Relaxed structures from a DFT study of interstitial H in amorphous In-Ga oxide (In:Ga = 1:5)

They can include metastable forms and reference structures, such as a clean host or a free molecule. Learned potentials proposed many of the starting structures, and made any amorphous part.

A periodic cell (Ga60HIn12O108, charge -1), relaxed in r2SCAN:
181
Lattice="13.1346 0 0 0 13.1346 0 0 0 13.1346" pbc="T T T"
O 9.116 2.006 0.218
O 6.766 9.615 0.208
Ga 0.563 6.631 0.386
O 1.085 12.711 0.476
O 11.918 10.8 0.633
Ga 10.477 7.561 0.707
Ga 2.374 9.474 0.684
O 9.514 9.139 0.777
O 8.818 11.614 1.025
Ga 3.229 2.098 1.089
O 7.684 4.667 1.068
O 4.604 7.318 1.121
O 11.918 2.139 1.233
O 1.848 7.772 1.213
Ga 0.07 3.412 1.3
O 6.863 0.703 1.414
In 6.487 2.943 1.55
O 0.081 5.293 1.537
Ga 10.204 2.192 1.684
O 3.53 0.391 1.843
In 5.579 9.063 1.831
O 1.61 2.42 1.86
O 4.418 3.224 1.916
Ga 5.218 12.794 1.873
Ga 2.003 12.49 2.014
O 9.948 6.435 2.082
O 11.768 8.215 2.203
Ga 8.651 10.152 2.235
O 2.274 10.622 2.174
Ga 8.29 12.895 2.201
Ga 11.815 10.054 2.344
Ga 8.795 5.085 2.462
Ga 3.25 7.212 2.499
O 5.429 11.048 2.466
O 9.863 3.646 2.843
O 9.594 0.832 2.904
O 2.713 5.495 2.852
O 7.512 8.808 2.856
O 10.222 10.467 3.235
O 4.433 8.363 3.437
O 1.318 0.099 3.535
Ga 3.859 4.149 3.466
In 0.735 5.451 3.542
Ga 10.956 7.213 3.488
O 7.887 11.62 3.532
O 6.795 3.07 3.628
O 0.008 3.428 3.552
O 12.988 10.492 3.602
O 5.54 0.167 3.723
Ga 1.295 2.039 3.677
Ga 1.528 9.854 3.712
O 7.864 5.854 3.875
O 1.843 8.04 3.873
O 11.913 5.877 4.211
Ga 6.14 11.574 4.15
Ga 7.986 7.703 4.287
O 2.864 2.858 4.376
O 4.985 5.189 4.391
In 11.197 3.891 4.465
Ga 6.658 4.647 4.645
O 9.785 8.041 4.617
Ga 9.807 0.761 4.77
In 6.247 1.526 5.115
O 11.252 1.818 5.081
Ga 10.071 10.585 5.06
Ga 4.978 8.643 5.164
O 5.062 10.526 5.313
O 1.827 10.728 5.336
Ga 1.48 12.625 5.306
O 8.317 1.589 5.519
O 1.276 5.868 5.51
O 6.663 7.979 5.532
O 1.083 1.482 5.584
Ga 2.076 7.506 5.649
O 9.792 12.316 5.685
O 9.672 4.418 5.891
O 11.497 9.714 5.94
O 3.201 0.039 5.978
Ga 3.036 2.036 6.083
O 6.356 12.596 6.1
O 3.806 7.688 6.178
O 8.691 9.955 6.234
Ga 12.655 2.144 6.268
Ga 0.155 10.211 6.33
O 13.04 12.153 6.258
O 4.823 2.405 6.355
O 12.316 3.932 6.361
O 7.061 4.081 6.399
Ga 4.575 12.004 6.428
Ga 8.635 3.069 6.581
Ga 12.996 5.641 6.702
Ga 10.498 8.33 6.669
O 1.038 8.526 6.76
O 11.525 6.747 6.861
O 9.019 7.206 6.958
In 8.108 11.824 7.005
Ga 10.016 5.679 7.197
O 3.764 5.161 7.38
In 7.463 8.45 7.498
O 2.224 2.812 7.631
In 5.458 3.981 7.781
Ga 4.319 6.958 7.903
O 12.414 1.48 7.952
O 9.439 2.24 8.012
Ga 12.822 12.765 7.963
O 5.439 8.563 8.056
O 0.684 5.472 8.247
O 4.413 11.464 8.161
O 6.625 1.789 8.283
Ga 2.258 4.63 8.264
O 0.097 10.226 8.261
O 10.366 9.17 8.511
Ga 1.468 8.797 8.614
O 1.366 12.91 8.649
O 5.796 5.973 8.675
O 7.284 10.413 8.717
O 10.182 4.868 8.795
O 2.782 7.378 8.822
O 8.521 12.673 8.828
O 3.586 0.746 9.027
Ga 1.933 1.558 8.956
Ga 5.42 10.128 8.986
O 11.443 12.117 8.969
Ga 8.212 1.35 9.078
In 11.242 2.885 9.054
Ga 11.689 10.278 9.212
Ga 2.89 11.972 9.25
Ga 5.191 1.519 9.405
O 8.037 7.471 9.399
O 2.541 10.081 9.458
O 5.01 3.325 9.792
Ga 9.563 8.275 9.934
O 2.335 4.8 10.123
O 0.637 7.913 10.059
H 9.567 3.331 10.217
Ga 6.729 6.44 10.152
Ga 8.227 11.36 10.186
O 1.042 2.234 10.344
O 12.252 4.245 10.34
Ga 10.755 5.269 10.544
Ga 2.093 6.677 10.496
O 10.864 7.111 10.507
Ga 11.227 12.964 10.623
O 4.999 10.134 10.741
O 11.135 1.608 10.816
O 5.443 0.565 10.899
O 8.243 1.496 10.889
O 11.676 9.794 11.001
Ga 0.838 4.123 11.065
O 7.19 4.907 11.136
O 8.779 9.491 11.141
O 2.931 11.974 11.118
O 9.801 11.979 11.138
Ga 12.363 8.068 11.162
Ga 3.138 9.81 11.241
Ga 5.521 3.937 11.478
O 3.206 7.843 11.509
O 12.815 12.628 11.486
Ga 9.657 2.54 11.644
O 6.241 7.501 11.619
O 7.179 11.767 11.604
Ga 3.968 0.109 11.89
O 0.985 5.951 11.897
O 9.992 4.544 12.125
O 4.461 5.212 12.139
In 0.801 1.214 12.194
In 7.011 0.667 12.322
Ga 7.736 8.431 12.348
Ga 5.721 10.8 12.327
Ga 4.577 6.975 12.438
O 1.345 9.929 12.357
O 2.995 1.544 12.488
Ga 8.34 5.231 12.556
O 6.053 2.623 12.684
O 0.636 3.226 12.675
O 8.871 7.004 12.687
In 10.101 10.683 12.66
Ga 0.211 11.342 12.692
O 12.107 7.485 12.895
O 3.998 9.888 13.083
O 5.134 12.418 13.124

A periodic cell (Ga60HIn12O108, charge -1), relaxed in HSE06:
181
Lattice="13.1346 0 0 0 13.1346 0 0 0 13.1346" pbc="T T T"
O 9.133 2.012 0.22
O 6.746 9.6 0.193
Ga 0.565 6.624 0.387
O 1.081 12.722 0.486
O 11.898 10.812 0.631
Ga 10.473 7.566 0.712
Ga 2.367 9.477 0.679
O 9.527 9.148 0.787
O 8.822 11.608 1.033
Ga 3.228 2.093 1.106
O 7.69 4.662 1.068
O 4.589 7.35 1.109
O 1.843 7.776 1.213
O 11.915 2.149 1.274
Ga 0.074 3.402 1.286
O 6.858 0.697 1.401
In 6.479 2.951 1.547
O 0.107 5.277 1.535
Ga 10.2 2.196 1.694
O 3.534 0.384 1.847
In 5.607 9.05 1.845
O 1.615 2.436 1.869
O 4.416 3.224 1.92
Ga 5.218 12.782 1.868
Ga 2.001 12.495 2.018
O 9.948 6.433 2.078
O 11.755 8.221 2.206
Ga 8.662 10.153 2.247
O 2.279 10.63 2.167
Ga 8.283 12.893 2.195
Ga 11.798 10.057 2.337
Ga 8.795 5.087 2.461
Ga 3.248 7.228 2.503
O 5.426 11.036 2.459
O 9.576 0.834 2.906
O 9.856 3.649 2.852
O 2.715 5.512 2.873
O 7.527 8.802 2.852
O 10.219 10.461 3.255
O 4.48 8.329 3.44
O 1.326 0.108 3.539
Ga 3.853 4.152 3.467
In 0.736 5.419 3.541
Ga 10.954 7.207 3.484
O 7.874 11.614 3.516
O 6.79 3.06 3.619
O 0.012 3.421 3.574
O 12.988 10.509 3.565
O 5.551 0.157 3.717
Ga 1.296 2.04 3.684
Ga 1.521 9.879 3.704
O 7.857 5.848 3.871
O 1.886 8.084 3.871
Ga 6.134 11.566 4.142
O 11.913 5.864 4.18
Ga 7.992 7.695 4.285
O 2.863 2.859 4.381
O 4.99 5.166 4.395
In 11.194 3.893 4.462
Ga 6.661 4.632 4.641
O 9.787 8.021 4.621
Ga 9.796 0.769 4.769
In 6.248 1.516 5.102
O 11.237 1.826 5.085
Ga 10.082 10.594 5.078
Ga 4.991 8.637 5.168
O 5.055 10.525 5.303
O 1.804 10.744 5.329
Ga 1.472 12.636 5.312
O 8.307 1.599 5.516
O 1.261 5.909 5.486
O 6.685 8.002 5.535
O 1.078 1.483 5.59
Ga 2.086 7.529 5.638
O 9.773 12.324 5.678
O 9.677 4.411 5.898
O 11.507 9.714 5.942
O 3.204 0.039 5.974
Ga 3.05 2.033 6.08
O 6.357 12.582 6.098
O 3.816 7.685 6.179
Ga 12.65 2.153 6.259
O 4.839 2.402 6.341
O 12.326 3.941 6.335
O 8.708 9.964 6.255
O 13.044 12.157 6.281
O 7.061 4.084 6.4
Ga 0.163 10.219 6.351
Ga 4.574 11.999 6.423
Ga 8.63 3.07 6.583
Ga 13.004 5.642 6.687
Ga 10.511 8.331 6.678
O 11.531 6.743 6.843
O 1.066 8.545 6.763
O 9.035 7.213 6.978
In 8.104 11.823 7.006
Ga 10.026 5.68 7.191
O 3.771 5.158 7.393
In 7.476 8.454 7.5
O 2.246 2.805 7.632
In 5.46 3.985 7.773
O 12.397 1.497 7.944
Ga 4.321 6.959 7.906
O 9.42 2.246 8.02
Ga 12.822 12.792 7.972
O 5.455 8.56 8.052
O 4.399 11.445 8.148
O 0.698 5.467 8.222
O 6.623 1.774 8.296
Ga 2.264 4.625 8.265
O 0.097 10.206 8.271
O 10.381 9.163 8.517
Ga 1.471 8.788 8.624
O 1.371 12.918 8.647
O 5.798 5.972 8.67
O 7.281 10.417 8.719
O 10.199 4.864 8.783
O 2.79 7.378 8.832
O 8.52 12.666 8.823
O 3.6 0.739 9.019
Ga 1.955 1.555 8.955
Ga 5.42 10.124 8.979
O 11.468 12.115 8.987
Ga 8.209 1.341 9.083
In 11.219 2.877 9.059
Ga 11.696 10.276 9.22
Ga 2.889 11.967 9.248
Ga 5.191 1.525 9.411
O 8.04 7.481 9.402
O 2.53 10.082 9.47
O 5.028 3.333 9.784
Ga 9.57 8.278 9.937
O 2.318 4.798 10.121
Ga 6.733 6.442 10.14
O 0.633 7.9 10.066
H 9.55 3.339 10.213
Ga 8.219 11.363 10.188
O 1.07 2.221 10.348
O 12.249 4.229 10.332
Ga 10.756 5.259 10.536
Ga 2.087 6.67 10.501
O 10.857 7.1 10.513
Ga 11.224 12.956 10.635
O 4.994 10.142 10.729
O 11.106 1.597 10.797
O 5.429 0.59 10.917
O 8.237 1.486 10.895
O 11.662 9.772 10.996
Ga 0.83 4.112 11.065
O 7.189 4.922 11.138
O 8.772 9.485 11.143
O 2.926 11.99 11.109
O 9.803 11.957 11.134
Ga 12.356 8.056 11.165
Ga 3.135 9.807 11.241
Ga 5.529 3.945 11.476
O 3.197 7.837 11.509
O 12.805 12.64 11.51
Ga 9.649 2.536 11.643
O 6.228 7.499 11.6
O 7.165 11.775 11.599
Ga 3.964 0.105 11.896
O 0.984 5.937 11.903
O 9.978 4.549 12.108
O 4.471 5.213 12.147
In 0.828 1.201 12.182
In 6.995 0.673 12.317
Ga 7.716 8.426 12.326
Ga 5.71 10.797 12.321
Ga 4.571 6.977 12.434
O 1.328 9.944 12.37
O 2.998 1.535 12.509
Ga 8.339 5.24 12.557
O 6.07 2.639 12.685
O 0.616 3.198 12.664
O 8.853 7.014 12.702
In 10.086 10.683 12.666
Ga 0.201 11.354 12.713
O 12.104 7.472 12.899
O 3.971 9.903 13.05
O 5.129 12.411 13.121

A periodic cell (Ga60HIn12O108, charge -1), relaxed in r2SCAN:
181
Lattice="13.1346 0 0 0 13.1346 0 0 0 13.1346" pbc="T T T"
O 3.873 9.777 0.049
O 9.189 1.775 0.084
O 6.747 9.656 0.19
Ga 0.52 6.732 0.495
O 0.992 12.687 0.512
O 11.7 10.886 0.644
Ga 10.448 7.54 0.709
O 9.366 9.066 0.722
Ga 2.193 9.518 0.685
O 11.877 2.277 0.941
O 7.73 4.558 0.971
O 8.711 11.592 1.01
Ga 3.131 2.029 1.136
O 4.643 7.248 1.157
O 1.817 7.811 1.328
O 6.84 0.75 1.382
Ga 0.08 3.452 1.419
In 6.354 2.981 1.56
O 0.002 5.369 1.576
Ga 10.236 2.051 1.65
In 5.357 9.166 1.715
O 3.497 0.313 1.812
Ga 5.209 12.782 1.839
O 1.485 2.193 1.902
O 4.293 3.197 1.933
Ga 1.948 12.459 2.037
O 9.917 6.385 2.064
O 11.676 8.209 2.176
Ga 8.51 10.126 2.211
O 2.154 10.594 2.219
Ga 8.239 12.892 2.215
Ga 11.683 10.071 2.333
Ga 8.796 4.992 2.395
Ga 3.261 7.141 2.467
O 5.269 11.056 2.508
O 9.899 3.577 2.732
O 7.318 8.782 2.741
O 9.593 0.765 2.877
O 2.622 5.479 2.876
O 10.086 10.386 3.217
O 0.022 3.526 3.441
O 4.255 8.412 3.422
Ga 3.753 4.121 3.508
Ga 10.845 7.213 3.493
O 7.768 11.565 3.462
O 1.28 0.032 3.569
O 6.808 3.075 3.568
In 0.655 5.624 3.601
O 12.86 10.396 3.63
O 5.53 0.178 3.672
Ga 1.406 9.75 3.708
Ga 1.168 1.998 3.753
O 7.834 5.775 3.778
O 1.625 7.922 3.99
Ga 7.845 7.629 4.08
Ga 6.054 11.571 4.152
O 4.951 5.197 4.289
O 11.805 5.899 4.286
O 2.744 2.849 4.395
In 11.188 3.798 4.394
O 9.589 8.085 4.501
O 11.501 1.656 4.565
Ga 6.611 4.621 4.617
Ga 9.95 0.683 4.875
In 6.309 1.515 5.035
Ga 4.931 8.609 5.122
Ga 9.92 10.243 5.066
O 5.036 10.48 5.345
O 1.754 10.635 5.325
Ga 1.47 12.559 5.307
O 6.596 7.819 5.432
O 8.361 1.539 5.47
O 1.04 1.42 5.621
O 1.302 5.779 5.644
O 9.749 12.096 5.563
Ga 2.022 7.473 5.753
O 9.704 4.243 5.946
O 11.465 9.482 5.968
O 3.183 13.092 6.027
Ga 3.027 1.954 6.052
O 4.811 2.424 6.127
O 6.327 12.58 6.053
O 12.309 3.702 6.216
O 3.785 7.678 6.21
O 12.998 12.096 6.234
Ga 12.416 1.837 6.257
O 7.035 4.065 6.335
O 8.506 9.895 6.296
Ga 0.097 10.152 6.298
Ga 4.588 11.962 6.476
Ga 8.625 2.941 6.726
O 10.631 1.317 6.846
Ga 13.098 5.267 6.763
O 0.979 8.5 6.854
In 8.118 11.883 6.942
O 9.288 7.041 7.046
Ga 10.815 8.107 7.005
O 11.755 6.488 7.144
Ga 10.187 5.41 7.272
In 7.554 8.251 7.312
O 3.736 5.097 7.429
H 10.469 0.702 7.572
In 5.439 3.855 7.704
O 2.569 2.59 7.791
Ga 4.32 6.936 7.9
O 5.592 8.624 8.044
Ga 12.987 12.598 7.977
O 12.974 1.409 8.062
O 4.511 11.505 8.247
O 6.3 1.811 8.293
O 0.58 4.548 8.304
O 0.081 10.278 8.282
Ga 2.413 4.376 8.441
O 5.78 5.999 8.645
O 10.442 9.154 8.581
O 8.6 13.105 8.614
O 2.717 7.313 8.749
Ga 1.479 8.835 8.66
O 1.502 12.681 8.673
Ga 8.112 1.821 8.795
O 7.42 10.76 8.796
O 10.551 4.502 8.854
O 11.473 12.191 8.917
Ga 1.812 1.389 8.991
Ga 5.648 10.189 8.984
In 12.348 3.105 9.222
O 8.036 7.515 9.326
Ga 11.679 10.358 9.272
Ga 2.991 11.859 9.383
O 2.661 9.977 9.528
O 3.447 0.672 9.577
Ga 5.038 1.559 9.573
O 4.839 3.385 9.821
Ga 9.52 8.317 9.986
Ga 8.279 11.913 10.014
Ga 6.702 6.534 10.115
O 0.626 7.876 10.062
O 2.367 4.908 10.211
O 0.947 2.264 10.374
Ga 11.278 0.012 10.514
O 11.074 1.823 10.503
Ga 10.857 5.307 10.514
Ga 2.187 6.787 10.528
O 10.877 7.134 10.45
O 8.236 1.872 10.664
O 12.428 4.472 10.828
O 5.249 10.186 10.773
O 5.547 0.594 11.006
O 7.112 4.936 11.022
O 11.684 9.866 11.037
O 9.895 12.079 10.999
Ga 12.374 8.151 11.194
O 8.801 9.43 11.251
Ga 3.43 9.795 11.299
O 3.046 11.762 11.256
Ga 5.464 3.998 11.445
Ga 1.052 4.375 11.42
O 3.426 7.867 11.404
O 12.754 12.782 11.527
Ga 9.721 2.486 11.59
O 7.458 12.026 11.632
O 9.792 4.343 11.739
O 6.328 7.468 11.702
Ga 4.009 0.05 11.899
O 1.267 6.134 12.095
O 4.42 5.199 12.233
Ga 6.072 10.975 12.239
In 7.175 0.927 12.312
In 0.803 1.285 12.336
Ga 8.263 5.161 12.444
O 2.993 1.46 12.512
Ga 4.651 6.95 12.481
Ga 7.835 8.395 12.507
O 1.034 9.868 12.463
O 8.939 6.866 12.643
In 9.917 10.754 12.605
O 6.08 2.735 12.665
Ga 0.033 11.379 12.72
O 0.964 3.307 12.873
O 12.069 7.444 12.864
O 5.163 12.316 13.126

A periodic cell (Ga60HIn12O108, charge -1), relaxed in HSE06:
181
Lattice="13.1346 0 0 0 13.1346 0 0 0 13.1346" pbc="T T T"
O 3.862 9.773 0.039
O 9.188 1.783 0.083
O 6.741 9.649 0.178
Ga 0.52 6.732 0.505
O 0.991 12.709 0.525
Ga 10.443 7.539 0.71
O 9.369 9.066 0.72
Ga 2.188 9.525 0.685
O 11.678 10.899 0.651
O 11.855 2.289 0.967
O 7.732 4.554 0.968
O 8.714 11.58 1.007
Ga 3.132 2.022 1.142
O 4.626 7.265 1.153
O 1.809 7.819 1.329
O 6.835 0.744 1.371
Ga 0.075 3.439 1.416
In 6.35 2.985 1.557
O 0.03 5.353 1.576
Ga 10.219 2.057 1.663
In 5.364 9.162 1.712
O 3.505 0.309 1.809
Ga 5.212 12.771 1.836
O 1.497 2.213 1.909
O 4.293 3.196 1.927
Ga 1.953 12.462 2.042
O 9.922 6.375 2.058
O 11.659 8.212 2.174
Ga 8.513 10.122 2.213
O 2.159 10.601 2.218
Ga 8.235 12.885 2.202
Ga 11.664 10.069 2.331
Ga 8.791 4.997 2.39
Ga 3.249 7.16 2.478
O 5.272 11.047 2.501
O 9.88 3.579 2.745
O 7.325 8.775 2.73
O 9.572 0.766 2.875
O 2.625 5.493 2.894
O 10.076 10.369 3.234
O 0.02 3.515 3.443
O 4.288 8.398 3.422
O 7.757 11.559 3.442
Ga 3.75 4.121 3.499
Ga 10.843 7.205 3.486
O 1.293 0.041 3.57
O 6.785 3.067 3.561
In 0.659 5.585 3.603
O 12.858 10.406 3.598
O 5.539 0.166 3.669
Ga 1.397 9.767 3.704
Ga 1.175 2 3.755
O 7.816 5.772 3.762
O 1.661 7.951 3.985
Ga 7.847 7.625 4.071
Ga 6.053 11.56 4.143
O 4.946 5.177 4.296
O 11.814 5.889 4.258
O 2.751 2.846 4.399
In 11.181 3.803 4.387
O 9.589 8.059 4.501
O 11.476 1.671 4.562
Ga 6.605 4.613 4.61
Ga 9.933 0.695 4.882
In 6.306 1.504 5.022
Ga 4.939 8.606 5.125
Ga 9.927 10.255 5.082
O 5.033 10.481 5.336
O 1.731 10.647 5.32
Ga 1.459 12.566 5.308
O 6.612 7.838 5.428
O 8.346 1.559 5.464
O 1.03 1.419 5.615
O 1.288 5.802 5.634
O 9.717 12.104 5.557
Ga 2.03 7.485 5.743
O 9.705 4.25 5.947
Ga 3.039 1.947 6.049
O 11.472 9.486 5.974
O 3.179 13.09 6.025
O 4.824 2.402 6.132
O 6.327 12.568 6.053
Ga 12.406 1.849 6.242
O 12.306 3.711 6.194
O 3.795 7.672 6.213
O 7.025 4.082 6.334
O 8.527 9.895 6.321
Ga 0.107 10.155 6.326
O 13.006 12.095 6.258
Ga 4.586 11.958 6.469
Ga 8.607 2.962 6.716
O 10.634 1.292 6.826
Ga 13.099 5.265 6.757
O 1.008 8.51 6.857
In 8.11 11.879 6.948
Ga 10.819 8.112 7.009
O 11.759 6.489 7.128
O 9.298 7.044 7.063
Ga 10.197 5.413 7.267
In 7.565 8.244 7.303
O 3.741 5.085 7.45
H 10.46 0.697 7.56
In 5.44 3.851 7.7
O 2.565 2.587 7.781
Ga 4.319 6.928 7.902
O 12.96 1.423 8.047
O 5.617 8.629 8.038
Ga 12.979 12.631 7.984
O 4.498 11.48 8.231
O 6.304 1.835 8.316
O 0.581 4.529 8.286
O 0.087 10.253 8.294
Ga 2.409 4.367 8.448
O 5.779 6.007 8.648
O 10.46 9.146 8.588
O 8.601 13.11 8.605
Ga 1.485 8.827 8.672
O 1.489 12.682 8.694
Ga 8.119 1.827 8.791
O 10.568 4.5 8.843
O 2.728 7.313 8.762
O 7.415 10.79 8.801
O 11.496 12.185 8.945
Ga 1.833 1.381 8.982
Ga 5.656 10.19 8.976
In 12.364 3.094 9.23
O 8.04 7.525 9.324
Ga 11.694 10.351 9.281
Ga 2.992 11.854 9.376
O 3.469 0.66 9.53
O 2.658 9.976 9.54
Ga 5.039 1.571 9.586
O 4.838 3.393 9.825
Ga 9.528 8.317 9.985
Ga 8.281 11.934 10.013
Ga 6.708 6.541 10.11
O 0.631 7.87 10.076
O 2.341 4.906 10.213
O 0.953 2.233 10.358
Ga 11.277 0.006 10.535
O 11.076 1.817 10.51
Ga 10.856 5.295 10.502
Ga 2.19 6.786 10.536
O 10.87 7.12 10.457
O 8.249 1.867 10.661
O 12.43 4.466 10.816
O 5.258 10.193 10.766
O 5.531 0.628 11.036
O 7.112 4.949 11.024
O 11.671 9.84 11.034
O 9.892 12.069 11.005
Ga 12.367 8.135 11.196
O 3.063 11.767 11.244
O 8.807 9.419 11.257
Ga 3.448 9.793 11.294
Ga 5.47 4.009 11.444
Ga 1.04 4.388 11.437
O 3.427 7.865 11.405
Ga 9.727 2.485 11.592
O 7.444 12.056 11.619
O 12.744 12.789 11.556
O 9.785 4.342 11.724
O 6.328 7.466 11.697
Ga 4.015 0.038 11.917
O 1.265 6.134 12.106
O 4.427 5.206 12.231
Ga 6.085 10.977 12.232
In 7.178 0.95 12.308
In 0.827 1.272 12.311
Ga 8.265 5.161 12.443
O 2.995 1.446 12.521
Ga 4.652 6.954 12.483
Ga 7.832 8.39 12.502
O 1.011 9.893 12.495
In 9.914 10.745 12.605
O 6.1 2.756 12.668
O 8.93 6.864 12.656
Ga 0.023 11.399 12.758
O 0.935 3.28 12.856
O 12.068 7.434 12.87
O 5.161 12.297 13.129

A periodic cell (Ga60In12O108), relaxed in r2SCAN:
180
Lattice="13.1346 0 0 0 13.1346 0 0 0 13.1346" pbc="T T T"
O 9.172 1.785 0.145
O 6.781 9.615 0.18
O 1.054 12.688 0.439
Ga 0.564 6.696 0.474
O 11.866 10.803 0.626
Ga 10.486 7.518 0.676
O 9.428 9.055 0.675
Ga 2.319 9.506 0.67
O 11.892 2.248 0.948
Ga 3.188 2.054 1.018
O 7.737 4.55 0.952
O 8.811 11.564 0.977
O 4.612 7.254 1.12
Ga 0.112 3.412 1.34
O 1.84 7.82 1.276
O 6.864 0.707 1.362
In 6.41 2.936 1.512
O 0.067 5.307 1.546
Ga 10.246 2.084 1.63
In 5.462 9.097 1.733
O 3.527 0.351 1.76
O 1.573 2.261 1.84
O 4.346 3.209 1.849
Ga 5.219 12.772 1.819
O 9.972 6.356 2.028
Ga 1.993 12.47 1.971
O 11.721 8.19 2.144
Ga 8.279 12.866 2.132
Ga 8.596 10.111 2.185
O 2.207 10.606 2.178
Ga 11.78 10.037 2.334
Ga 8.804 5.009 2.365
O 5.365 11.037 2.444
Ga 3.251 7.168 2.487
O 9.869 3.56 2.748
O 9.646 0.731 2.828
O 2.656 5.464 2.837
O 7.417 8.784 2.763
O 10.168 10.399 3.198
O 0.003 3.403 3.432
Ga 3.814 4.115 3.424
O 4.361 8.381 3.406
O 7.848 11.591 3.446
O 1.318 0.033 3.513
Ga 10.907 7.196 3.458
O 6.773 3.05 3.558
In 0.708 5.484 3.584
O 5.527 0.143 3.668
Ga 1.295 1.981 3.666
O 7.838 5.789 3.742
Ga 1.502 9.766 3.692
O 12.934 10.351 3.655
O 1.774 7.937 3.909
Ga 7.923 7.637 4.13
Ga 6.118 11.546 4.105
O 11.885 5.883 4.217
O 2.845 2.825 4.35
O 4.952 5.191 4.291
In 11.179 3.846 4.365
O 9.682 8.052 4.504
Ga 6.617 4.631 4.564
Ga 9.812 0.609 4.711
O 11.245 1.71 4.95
In 6.272 1.489 5.041
Ga 9.979 10.318 5.042
Ga 4.992 8.59 5.116
O 5.101 10.468 5.298
O 1.831 10.652 5.306
Ga 1.511 12.55 5.266
O 8.348 1.536 5.417
O 1.096 1.429 5.549
O 6.658 7.834 5.459
O 1.325 5.788 5.61
O 9.778 12.149 5.605
Ga 2.076 7.468 5.684
O 9.704 4.43 5.824
Ga 3.067 1.96 6.036
O 11.481 9.563 5.954
O 3.215 13.102 5.976
O 12.338 3.813 6.146
O 6.359 12.577 6.057
Ga 12.595 2.006 6.164
O 4.844 2.381 6.247
O 3.825 7.65 6.166
O 8.562 9.899 6.237
O 13.048 12.099 6.202
O 7.053 4.066 6.295
Ga 0.139 10.162 6.271
Ga 4.608 11.942 6.414
Ga 8.643 3.057 6.456
Ga 13.085 5.388 6.743
O 1.017 8.491 6.768
Ga 10.764 8.191 6.933
O 11.727 6.588 7.042
O 9.25 7.12 7.048
In 8.115 11.815 6.97
Ga 10.169 5.506 7.244
O 3.734 5.087 7.397
In 7.542 8.337 7.373
O 2.4 2.644 7.676
In 5.481 3.907 7.725
O 12.518 1.423 7.885
Ga 4.326 6.916 7.872
Ga 12.887 12.697 7.911
O 9.387 2.424 7.954
O 5.528 8.528 8.041
O 0.102 10.22 8.24
O 4.469 11.414 8.155
O 6.55 1.864 8.267
O 0.508 4.613 8.281
Ga 2.343 4.426 8.358
O 5.787 5.942 8.63
Ga 1.468 8.8 8.602
O 10.448 9.171 8.576
O 1.411 12.797 8.645
O 2.719 7.295 8.72
O 7.374 10.466 8.744
O 10.584 4.655 8.82
O 8.51 12.8 8.751
Ga 8.229 1.495 8.95
O 11.476 12.142 8.925
Ga 1.95 1.43 8.979
Ga 5.536 10.098 8.971
In 12.21 3.101 9.149
O 3.588 0.646 9.219
O 8.039 7.461 9.336
Ga 11.736 10.332 9.263
Ga 2.945 11.875 9.251
Ga 5.181 1.513 9.431
O 2.594 10.004 9.465
O 4.874 3.31 9.764
Ga 9.526 8.286 9.937
O 0.629 7.836 10.02
Ga 6.696 6.481 10.107
Ga 8.267 11.503 10.103
O 0.903 2.222 10.237
O 2.354 4.876 10.153
Ga 10.847 5.312 10.523
Ga 2.195 6.761 10.502
O 10.871 7.14 10.474
Ga 11.231 13.1 10.505
O 11.094 1.784 10.578
O 5.115 10.161 10.739
O 8.269 1.763 10.767
O 12.391 4.415 10.796
O 5.544 0.551 10.899
O 7.114 4.89 11.013
O 11.77 9.852 11.044
O 2.997 11.868 11.129
O 9.868 12.027 11.05
Ga 12.388 8.101 11.159
O 8.819 9.474 11.169
Ga 1.021 4.352 11.342
Ga 3.255 9.837 11.266
Ga 5.466 3.939 11.412
O 3.364 7.887 11.412
O 12.747 12.732 11.489
O 7.339 11.87 11.614
Ga 9.739 2.453 11.652
O 9.792 4.323 11.739
O 6.326 7.467 11.66
Ga 4.032 0.054 11.838
O 4.435 5.212 12.115
O 1.258 6.087 12.055
In 0.813 1.238 12.205
In 7.129 0.784 12.272
O 1.284 9.92 12.343
Ga 5.907 10.859 12.262
O 3.01 1.478 12.401
Ga 8.265 5.155 12.421
Ga 4.635 6.962 12.438
Ga 7.847 8.399 12.435
O 6.055 2.65 12.63
O 8.94 6.869 12.61
In 10.068 10.704 12.61
Ga 0.142 11.345 12.64
O 0.934 3.241 12.768
O 12.114 7.42 12.847
O 3.977 9.84 13.124
O 5.168 12.362 13.085
